Relaxed structures from a DFT study of an O vacancy near the interface of SiO2 on Si0.75Ge0.25(001) strained to Si

They can include metastable forms and reference structures, such as a clean host or a free molecule. Learned potentials proposed many of the starting structures, and made any amorphous part.

A reaction's end (Ge20H8O69Si113), relaxed in r2SCAN:
210
Lattice="10.8886 0 0 0 10.8886 0 0.5327 0.1803 30.2467" pbc="T T T"
O 2.801 8.172 0.11
O 8.303 2.681 0.222
Si 4.401 4.088 0.599
Si 1.636 7.08 0.551
Si 3.935 9.289 0.577
Si 1.272 1.267 0.688
Si 7.234 1.52 0.715
Si 9.13 9.083 0.742
Si 9.41 3.764 0.802
Si 7.444 7.355 0.753
Si 2.805 5.395 1.808
Si 2.828 0.018 1.929
Si 0.092 8.181 1.946
Si 5.568 8.186 1.923
Si 5.677 2.739 2.02
Si 8.309 5.502 1.962
Si 10.924 2.605 2.145
Si 8.279 10.832 2.081
Si 4.193 6.756 3.237
Si 4.208 1.383 3.301
Si 1.495 4.059 3.295
Si 1.473 9.537 3.317
Si 6.988 4.122 3.381
Si 9.697 6.787 3.362
Si 6.841 9.534 3.396
Si 9.608 1.27 3.495
Si 2.87 8.158 4.64
Si 2.872 2.746 4.69
Ge 5.527 5.429 4.726
Si 8.295 8.173 4.698
Si 8.31 2.742 4.77
Ge 0.142 5.399 4.751
Ge 0.125 10.811 4.816
Ge 5.504 10.899 4.779
Ge 1.519 1.382 6.139
Si 4.188 4.063 6.147
Ge 1.538 6.823 6.124
Ge 6.943 6.822 6.134
Si 4.154 9.486 6.134
Ge 6.931 1.397 6.17
Si 9.664 4.047 6.173
Si 9.613 9.468 6.178
Si 5.552 2.749 7.547
Si 2.874 5.437 7.539
Si 8.308 5.42 7.52
Si 11.009 8.148 7.529
Si 5.549 8.182 7.525
Si 2.847 10.864 7.529
Si 8.299 10.876 7.543
Si 11.02 2.716 7.555
Si 4.191 1.372 8.874
Si 9.645 1.361 8.922
Si 1.52 4.06 8.898
Si 6.955 4.075 8.906
Si 4.212 6.82 8.915
Si 9.658 6.784 8.884
Si 1.483 9.507 8.893
Si 6.924 9.525 8.897
Si 8.306 8.157 10.23
Si 2.893 2.734 10.28
Si 8.31 2.741 10.303
Ge 5.583 5.433 10.306
Ge 11.015 5.401 10.28
Si 2.862 8.197 10.285
Ge 5.535 10.905 10.278
Ge 11.004 10.856 10.309
Ge 1.548 1.367 11.697
Ge 6.902 1.41 11.719
Si 4.23 4.059 11.714
Si 9.669 4.062 11.72
Ge 1.528 6.789 11.69
Ge 6.988 6.831 11.716
Si 9.607 9.467 11.664
Si 4.179 9.564 11.701
Si 10.957 8.105 13.032
Si 5.573 8.24 13.025
Si 8.234 10.819 13.01
Si 11.06 2.722 13.068
Si 2.932 5.434 13.091
Si 8.352 5.434 13.118
Si 5.55 2.775 13.19
Si 2.877 10.905 13.16
Si 9.624 1.287 14.264
Si 1.442 9.43 14.347
Si 1.579 4.061 14.437
Si 4.291 6.888 14.407
Si 6.992 4.14 14.528
Si 9.666 6.804 14.527
Si 6.891 9.532 14.472
Si 4.203 1.412 14.605
Si 10.918 10.761 15.609
Si 8.393 2.651 15.714
Si 2.828 8.158 15.742
Ge 11.113 5.416 15.848
Si 8.296 8.227 15.842
Ge 5.805 5.755 15.887
Si 3.056 2.986 15.983
Ge 5.59 10.909 15.975
O 1.091 0.91 16.311
Si 10.085 3.625 17.005
Si 4.245 4.617 17.13
Si 9.443 9.774 17.126
Si 7.326 1.183 17.192
Si 1.835 6.576 17.165
Si 3.979 9.575 17.18
Si 0.828 2.019 17.465
O 2.334 2.639 17.477
Ge 6.992 7.188 17.568
O 3.056 5.615 17.697
O 8.399 10.925 17.69
H 3.038 10.501 17.871
O 5.075 4.019 18.401
H 9.633 4.004 18.356
O 10.023 8.986 18.448
O 6.874 2.071 18.489
O 1.127 7.221 18.485
Si 5.4 8.557 18.709
O 0.347 1.207 18.785
Si 6.38 3.458 19.167
Si 10.671 7.716 19.227
O 7.598 4.532 19.27
O 9.631 6.464 19.326
Si 8.042 6.09 19.519
O 5.953 9.912 19.487
O 4.97 7.532 19.934
Si 10.961 1.317 20.369
O 9.374 1.303 20.748
O 5.902 3.145 20.662
O 11.111 8.234 20.699
O 0.71 2.72 20.831
O 4.638 0.858 21.016
Si 5.662 10.502 20.972
O 7.748 6.43 21.093
O 0.732 10.885 21.055
O 3.298 3.071 21.218
Si 4.735 2.406 21.485
Si 4.735 7.741 21.537
O 7.059 0.154 21.551
O 1.623 5.074 21.591
Si 1.821 3.444 21.749
Si 10.95 9.531 21.654
Si 8.615 0.358 21.84
O 3.19 7.328 21.811
O 9.356 9.806 21.834
O 5.006 9.311 21.857
H 10.475 5.223 22.265
O 5.702 6.881 22.507
H 9.492 4.094 22.598
Si 2.389 6.144 22.555
Si 7.201 6.203 22.638
O 9.675 5.024 22.768
O 5.192 2.57 23.029
O 6.969 4.608 22.967
O 0.741 9.228 23.082
O 1.502 2.911 23.236
O 8.749 1.048 23.289
O 3.474 5.237 23.34
O 1.343 6.741 23.619
Si 6.182 3.53 23.887
H 1.92 3.304 24.011
Si 0.52 8.028 24.148
O 9.852 7.654 24.182
Si 8.415 7.071 24.64
Si 8.054 1.209 24.737
O 7.175 2.568 24.724
Si 3.876 5.11 24.893
O 5.296 4.362 24.956
O 7.136 10.788 25.07
O 2.686 4.194 25.52
O 3.964 6.576 25.543
O 8.651 5.779 25.632
O 7.78 8.275 25.592
O 1.041 8.477 25.601
O 9.27 1.393 25.787
O 5.322 8.854 25.949
H 2.61 10.453 25.855
Si 6.815 9.509 26.036
O 0.714 2.672 26.396
Si 4.442 7.668 26.64
Si 1.965 9.366 26.6
Si 2.001 3.545 26.837
Si 10.102 2.239 26.881
Si 8.919 5.207 27.124
O 9.293 3.619 27.169
O 3.112 8.382 27.233
O 3.109 2.602 27.539
O 5.278 4.135 27.634
O 6.931 10.134 27.552
O 5.301 6.832 27.748
O 1.608 4.763 27.814
O 10.159 6.027 27.815
O 1.027 10.005 27.752
O 5.369 1.415 27.933
O 7.559 5.424 27.975
O 10.293 1.226 28.141
Si 4.565 2.792 28.219
Si 5.981 5.455 28.289
Si 6.169 0.182 28.647
Si 0.527 5.54 28.73
Si 10.971 10.788 28.802
O 9.877 9.75 29.41
O 1.327 6.741 29.47
O 5.123 10.139 29.472
O 7.23 0.885 29.645
H 7.702 7.298 29.563
O 4.418 3.087 29.809
O 10.832 4.483 29.795
H 2.324 2.387 29.937
O 5.755 5.351 29.901
O 0.93 0.335 30.103

A reaction's end (Ge20H8O69Si113), relaxed in r2SCAN:
210
Lattice="10.8886 0 0 0 10.8886 0 0.5327 0.1803 30.2467" pbc="T T T"
O 2.795 8.164 0.123
O 8.302 2.673 0.234
Si 4.397 4.081 0.593
Si 1.633 7.07 0.565
Si 3.922 9.283 0.598
Si 1.269 1.252 0.688
Si 7.231 1.517 0.733
Si 9.126 9.074 0.75
Si 9.411 3.752 0.816
Si 7.439 7.346 0.759
Si 2.803 5.383 1.813
Si 5.564 8.177 1.931
Si 2.817 10.898 1.946
Si 5.668 2.735 2.025
Si 8.305 5.493 1.968
Si 0.087 8.172 1.957
Si 8.276 10.822 2.091
Si 10.922 2.587 2.152
Si 4.189 6.745 3.243
Si 4.203 1.376 3.309
Si 1.493 4.046 3.299
Si 1.463 9.526 3.331
Si 6.982 4.114 3.386
Si 9.691 6.777 3.371
Si 6.837 9.523 3.403
Si 9.605 1.257 3.505
Si 2.864 8.147 4.646
Si 2.868 2.737 4.699
Ge 5.522 5.42 4.734
Si 8.289 8.163 4.707
Si 8.304 2.732 4.774
Ge 0.138 5.386 4.754
Ge 0.119 10.8 4.829
Ge 5.499 10.89 4.784
Ge 1.514 1.373 6.146
Ge 1.532 6.812 6.129
Ge 6.938 6.813 6.142
Si 4.149 9.477 6.139
Ge 6.926 1.387 6.175
Si 9.658 4.037 6.177
Si 4.184 4.054 6.154
Si 9.606 9.457 6.187
Si 2.869 5.427 7.544
Si 8.303 5.41 7.525
Si 11.003 8.136 7.534
Si 5.543 8.173 7.53
Si 2.842 10.854 7.534
Si 8.293 10.867 7.549
Si 5.548 2.739 7.553
Si 11.014 2.706 7.56
Si 4.186 1.362 8.878
Si 9.639 1.352 8.926
Si 1.514 4.051 8.901
Si 6.951 4.065 8.911
Si 4.206 6.811 8.92
Si 9.653 6.774 8.889
Si 1.478 9.497 8.898
Si 6.917 9.516 8.901
Si 8.299 8.147 10.232
Si 2.887 2.724 10.282
Si 8.305 2.731 10.309
Ge 5.579 5.424 10.309
Ge 11.01 5.39 10.284
Si 2.856 8.187 10.29
Ge 10.998 10.846 10.312
Ge 5.528 10.895 10.282
Ge 1.542 1.358 11.699
Ge 6.895 1.399 11.723
Si 4.225 4.05 11.715
Si 9.664 4.054 11.724
Ge 1.523 6.779 11.694
Ge 6.983 6.822 11.719
Si 9.598 9.457 11.665
Si 4.173 9.554 11.704
Si 10.946 8.094 13.03
Si 5.567 8.23 13.028
Si 8.226 10.806 13.013
Si 11.056 2.714 13.071
Si 2.929 5.424 13.095
Si 8.347 5.426 13.122
Si 5.545 2.768 13.191
Si 2.871 10.896 13.161
Si 9.617 1.279 14.26
Si 1.431 9.42 14.341
Si 1.576 4.053 14.44
Si 4.29 6.876 14.41
Si 6.986 4.131 14.529
Si 9.659 6.797 14.531
Si 6.884 9.518 14.477
Si 4.197 1.406 14.603
Si 10.911 10.754 15.602
Si 8.389 2.643 15.711
Si 2.813 8.142 15.731
Ge 11.107 5.408 15.85
Ge 5.808 5.746 15.896
Si 8.287 8.213 15.853
Si 3.055 2.98 15.985
Ge 5.584 10.904 15.972
O 1.086 0.909 16.294
Si 10.077 3.619 17.005
Si 4.245 4.61 17.136
Si 9.436 9.77 17.123
Si 7.321 1.179 17.191
Si 1.828 6.566 17.168
Si 3.965 9.563 17.155
Si 0.823 2.011 17.453
O 2.33 2.628 17.477
Ge 7.002 7.165 17.599
O 3.053 5.609 17.699
O 8.391 10.92 17.692
H 3.033 10.48 17.871
O 5.077 4.022 18.41
H 9.62 3.999 18.355
O 10.018 8.98 18.44
O 6.874 2.07 18.488
O 1.123 7.215 18.488
Si 5.379 8.536 18.676
O 0.339 1.184 18.764
Si 6.377 3.451 19.179
Si 10.675 7.724 19.233
O 7.596 4.525 19.307
O 9.632 6.48 19.371
O 5.919 9.91 19.437
Si 8.055 6.072 19.594
O 4.936 7.536 19.92
Si 10.981 1.381 20.345
O 9.394 1.42 20.736
O 0.75 2.79 20.724
O 5.886 3.112 20.663
O 11.137 8.295 20.682
Si 5.657 10.523 20.908
O 4.594 0.838 21
O 0.745 10.964 21.077
O 3.291 3.076 21.25
O 7.817 6.358 21.195
O 7.061 0.22 21.438
Si 4.713 2.387 21.488
O 1.673 5.145 21.486
Si 4.724 7.728 21.523
Si 10.961 9.594 21.626
Si 1.803 3.525 21.698
O 9.353 9.902 21.698
Si 8.604 0.468 21.778
O 3.17 7.411 21.837
O 5.11 9.296 21.848
Si 2.356 6.189 22.521
O 5.636 6.786 22.466
H 8.22 9.032 22.545
Si 7.147 6.167 22.709
H 6.679 9.113 22.889
O 5.193 2.505 23.028
O 6.976 4.543 22.971
O 7.513 8.683 23.115
O 0.636 9.265 23.093
O 1.392 3.027 23.177
O 8.691 1.021 23.279
O 3.416 5.265 23.327
O 1.282 6.766 23.567
Si 6.171 3.479 23.891
H 1.822 3.382 23.963
O 9.777 7.615 24.15
Si 0.438 8.024 24.128
Si 8.347 7.042 24.686
Si 8.05 1.179 24.758
O 7.133 2.513 24.761
O 5.255 4.331 24.919
Si 3.85 5.109 24.866
O 7.188 10.738 25.145
O 2.657 4.213 25.514
O 3.984 6.573 25.514
O 8.703 5.725 25.634
O 0.971 8.453 25.585
O 9.297 1.401 25.759
O 7.792 8.174 25.781
H 2.554 10.418 25.805
O 5.333 8.845 25.956
Si 6.845 9.459 26.107
O 0.715 2.671 26.407
Si 4.437 7.659 26.627
Si 1.923 9.335 26.568
Si 2.004 3.546 26.837
Si 10.105 2.228 26.885
Si 8.927 5.187 27.141
O 9.288 3.595 27.207
O 3.086 8.362 27.188
O 3.123 2.599 27.516
O 5.294 4.124 27.623
O 6.924 10.098 27.616
O 5.277 6.821 27.748
O 1.012 9.976 27.741
O 1.621 4.749 27.836
O 10.164 6.005 27.841
O 5.376 1.405 27.936
O 7.558 5.432 27.97
O 10.287 1.199 28.132
Si 4.573 2.786 28.208
Si 5.98 5.451 28.284
Si 6.157 0.176 28.675
Si 0.535 5.523 28.749
Si 10.97 10.767 28.797
O 9.877 9.736 29.418
O 1.328 6.731 29.484
O 5.094 10.154 29.499
H 7.699 7.289 29.569
O 7.218 0.882 29.669
O 4.416 3.085 29.798
O 10.849 4.466 29.819
H 2.332 2.377 29.947
O 5.753 5.344 29.896
O 0.942 0.321 30.088

A reaction's end (Ge20H8O69Si113), relaxed in r2SCAN:
210
Lattice="10.8886 0 0 0 10.8886 0 0.5327 0.1803 30.2467" pbc="T T T"
O 2.836 8.237 0.198
O 8.364 2.765 0.288
Si 1.304 1.297 0.743
Si 4.396 4.168 0.72
Si 1.683 7.147 0.658
Si 9.166 9.151 0.739
Si 3.94 9.368 0.686
Si 7.261 1.661 0.834
Si 7.476 7.418 0.758
Si 9.503 3.805 0.883
Si 2.809 5.454 1.911
Si 2.832 0.07 2.027
Si 8.351 5.564 1.968
Si 5.601 8.23 1.951
Si 0.102 8.251 1.992
Si 5.693 2.832 2.123
Si 8.298 10.886 2.098
Si 0.064 2.604 2.226
Si 4.221 6.811 3.286
Si 4.229 1.434 3.361
Si 1.505 4.085 3.352
Si 7.028 4.208 3.428
Si 9.712 6.84 3.389
Si 1.472 9.583 3.381
Si 6.866 9.577 3.412
Si 9.612 1.287 3.549
Si 2.881 2.779 4.736
Si 2.874 8.192 4.673
Si 8.3 8.209 4.716
Ge 5.517 0.034 4.8
Si 8.314 2.777 4.795
Ge 0.135 5.426 4.771
Ge 5.544 5.48 4.766
Ge 0.119 10.835 4.871
Ge 1.537 6.842 6.134
Si 4.158 9.516 6.149
Ge 1.521 1.411 6.162
Ge 6.932 1.422 6.181
Si 4.199 4.096 6.164
Si 9.664 4.073 6.19
Ge 6.95 6.867 6.156
Si 9.606 9.484 6.203
Si 5.54 2.759 7.548
Si 2.863 5.45 7.54
Si 8.295 5.439 7.518
Si 5.54 8.204 7.533
Si 10.996 8.15 7.53
Si 2.84 10.88 7.532
Si 8.284 10.889 7.547
Si 11.012 2.731 7.561
Si 4.178 1.382 8.868
Si 9.633 1.367 8.907
Si 1.509 4.068 8.892
Si 6.942 4.083 8.883
Si 4.199 6.83 8.899
Si 9.64 6.79 8.878
Si 1.469 9.511 8.872
Si 6.909 9.538 8.896
Si 8.28 8.155 10.216
Si 2.867 2.728 10.266
Si 8.285 2.739 10.266
Ge 5.557 5.423 10.269
Ge 10.982 5.39 10.255
Si 2.833 8.19 10.251
Ge 10.982 10.846 10.277
Ge 5.51 10.904 10.261
Ge 1.492 6.778 11.638
Si 9.587 9.463 11.632
Ge 1.513 1.349 11.662
Ge 6.884 1.41 11.676
Si 9.636 4.041 11.68
Si 4.21 4.054 11.676
Ge 6.954 6.806 11.674
Si 4.142 9.553 11.653
Si 11.003 2.683 13.022
Si 2.874 5.41 13.024
Si 10.923 8.078 12.98
Si 5.516 8.202 12.954
Si 8.215 10.823 12.958
Si 5.525 2.756 13.136
Si 8.306 5.395 13.066
Si 2.831 10.872 13.108
Si 9.584 1.271 14.261
Si 4.201 6.868 14.325
Si 1.397 9.399 14.296
Si 6.854 9.502 14.344
Si 1.526 4.019 14.352
Si 9.628 6.757 14.447
Si 4.166 1.38 14.514
Si 6.958 4.098 14.484
Si 10.872 10.702 15.572
Si 8.346 2.625 15.725
Si 2.766 8.131 15.704
Si 8.239 8.193 15.699
Ge 11.065 5.36 15.761
Ge 5.691 5.702 15.751
Ge 5.55 10.85 15.835
Si 2.998 2.931 15.875
O 1.07 0.78 16.329
Si 10.102 3.561 16.961
Si 4.153 4.559 17.014
Si 9.379 9.681 17.044
Si 7.252 1.063 17.093
Si 1.761 6.517 17.09
Si 3.947 9.581 17.086
Ge 6.854 7.165 17.318
Si 0.824 1.947 17.424
O 2.326 2.571 17.387
O 2.983 5.556 17.611
O 8.339 10.832 17.606
H 3.036 10.531 17.781
O 4.942 3.872 18.258
O 6.651 1.824 18.402
H 9.835 3.963 18.355
O 1.003 7.085 18.414
O 9.93 8.873 18.364
O 7.572 4.271 18.624
Si 5.337 8.539 18.606
O 0.348 1.223 18.79
Si 6.293 3.309 18.932
Si 7.887 5.847 18.981
Si 10.532 7.572 19.129
O 9.441 6.353 19.166
O 5.998 9.816 19.43
O 4.728 7.558 19.777
Si 10.973 1.21 20.378
O 7.122 5.953 20.391
O 5.949 3.18 20.498
O 10.967 8.05 20.617
O 9.381 1.17 20.75
O 4.717 0.869 20.878
Si 5.662 10.452 20.892
O 0.697 10.694 20.935
O 0.763 2.541 20.966
O 3.348 3.056 21.134
Si 4.804 2.417 21.354
Si 4.592 7.734 21.393
Si 10.908 9.362 21.562
O 7.053 10.922 21.558
O 1.646 4.96 21.692
O 4.888 9.298 21.736
Si 8.614 0.228 21.835
Si 1.894 3.342 21.795
O 3.086 7.291 21.79
O 9.312 9.643 21.792
Si 7.049 6.036 21.998
O 5.671 6.866 22.24
H 8.575 7.672 22.187
O 8.416 6.762 22.465
Si 2.364 6.09 22.607
O 7.003 4.628 22.8
O 5.28 2.58 22.893
O 0.724 9.096 22.978
O 8.815 0.859 23.299
O 1.763 2.773 23.299
O 3.551 5.313 23.388
O 1.326 6.68 23.696
Si 6.266 3.539 23.756
H 2.175 3.233 24.037
Si 0.638 8.053 24.21
H 7.429 7.39 24.475
O 7.29 2.581 24.555
O 9.989 7.81 24.591
Si 8.168 1.234 24.726
O 5.416 4.339 24.88
Si 4.034 5.165 24.914
Si 8.61 7.42 25.324
O 7.296 10.85 25.255
O 1.409 8.64 25.488
O 2.842 4.288 25.591
O 4.228 6.617 25.585
O 9.386 1.551 25.734
O 8.784 5.936 25.973
O 5.669 8.843 26.036
H 2.828 10.662 26.033
O 0.784 2.802 26.358
O 8.273 8.613 26.4
Si 7.04 9.672 26.351
Si 2.195 9.479 26.627
Si 4.676 7.726 26.68
Si 10.213 2.307 26.885
Si 2.037 3.688 26.854
O 3.355 8.49 27.226
O 9.411 3.655 27.322
Si 8.976 5.217 27.403
O 3.047 2.735 27.673
O 5.21 4.268 27.717
O 1.575 4.929 27.768
O 1.152 9.966 27.772
O 6.927 10.37 27.794
O 5.459 6.919 27.858
O 5.3 1.557 28.017
O 10.437 1.224 28.077
O 7.579 5.304 28.195
O 10.12 6.08 28.184
Si 4.509 2.928 28.321
Si 6.005 5.506 28.428
Si 6.09 0.388 28.816
Si 11.089 10.797 28.786
Si 0.606 5.581 28.878
O 9.962 9.802 29.411
O 1.428 6.782 29.568
H 7.713 7.369 29.573
O 5.054 10.317 29.607
O 7.138 1.116 29.786
O 4.407 3.192 29.915
O 11.061 4.443 29.937
H 2.366 2.46 30.047
O 5.736 5.442 30.029
O 1.032 0.368 30.09
